Relaxed point defects in HfNb5C4 (C2/m)

Each is one defect in a periodic cell, named by the atoms that it adds and removes. Nearby atoms may have rearranged, and its site needn't be the most stable one. Unless it was free, the lattice is the bulk crystal's, which may come from another functional.

One interstitial I atom (C32Hf8INb40), relaxed in r2SCAN with the lattice free:
81
Lattice="13.8222 0 -0.0558 -12.2247 -6.3531 -6.1795 -12.2247 6.3531 -6.1795" pbc="T T T"
C -22.194 -0.002 -11.924
Nb -20.006 -0.002 -11.464
C -11.024 -1.588 -10.816
C -17.837 -0.002 -10.764
C -11.024 1.584 -10.816
Nb -8.574 -1.681 -10.533
Nb -8.574 1.677 -10.533
Nb -15.645 -0.002 -10.395
Nb -12.111 -0.002 -9.47
Nb -18.279 -1.594 -9.279
Nb -18.279 1.59 -9.279
I -9.612 -0.002 -8.931
Nb -7.05 -3.189 -8.226
Nb -14.133 -1.598 -8.199
Nb -6.957 -0.002 -8.175
Nb -14.133 1.595 -8.199
Nb -7.05 3.185 -8.226
C -4.932 -3.177 -7.828
C -11.924 -1.59 -7.828
C -4.896 -0.002 -7.815
C -11.924 1.586 -7.828
C -4.932 3.173 -7.828
Nb -9.685 -4.767 -7.215
Nb -2.785 -3.17 -7.189
Nb -2.782 -0.002 -7.154
Nb -2.785 3.166 -7.189
Nb -9.685 4.763 -7.215
Nb -9.648 -1.648 -6.952
Nb -9.648 1.644 -6.952
C -7.471 -4.771 -6.769
C -0.603 -3.18 -6.797
C -0.619 -0.002 -6.77
C -0.603 3.176 -6.797
C -7.471 4.767 -6.769
C -7.465 -1.597 -6.731
C -7.465 1.593 -6.731
Hf -5.276 -4.771 -6.21
Hf -12.239 -3.183 -6.205
Hf -5.278 -1.6 -6.184
Hf -12.246 -0.002 -6.2
Hf -5.278 1.596 -6.184
Hf -12.239 3.179 -6.205
Hf -5.276 4.767 -6.21
C -3.101 -4.766 -5.693
C -10.022 -3.171 -5.663
C -3.092 -1.589 -5.672
C -3.092 1.585 -5.672
C -10.022 3.167 -5.663
C -3.101 4.762 -5.693
C -10.019 -0.002 -5.571
Nb -0.959 -4.757 -5.359
Nb -0.959 4.753 -5.359
Nb -0.924 -1.594 -5.28
Nb -0.924 1.59 -5.28
Nb -7.791 -3.204 -5.247
Nb -7.791 -0.002 -5.199
Nb -7.791 3.2 -5.247
C -5.617 -3.184 -4.587
C 1.256 -1.599 -4.628
C -5.616 -0.002 -4.58
C 1.256 1.595 -4.628
C -5.617 3.181 -4.586
Nb -3.466 -3.172 -4.207
Nb 3.377 -1.583 -4.195
Nb -3.48 -0.002 -4.202
Nb 3.377 1.579 -4.195
Nb -3.466 3.168 -4.207
Nb 0.726 -3.203 -3.164
Nb 0.726 3.199 -3.164
Nb -6.076 -1.592 -3.095
Nb 0.757 -0.002 -3.141
Nb -6.076 1.588 -3.095
Nb 5.167 -0.002 -2.052
Nb -1.805 -1.583 -2.043
Nb -1.805 1.579 -2.043
C 7.291 -0.002 -1.656
C 0.363 -1.595 -1.63
C 0.363 1.591 -1.63
Nb 9.44 -0.002 -1.027
C 11.623 -0.002 -0.646
Hf 0.005 -0.002 -0.008
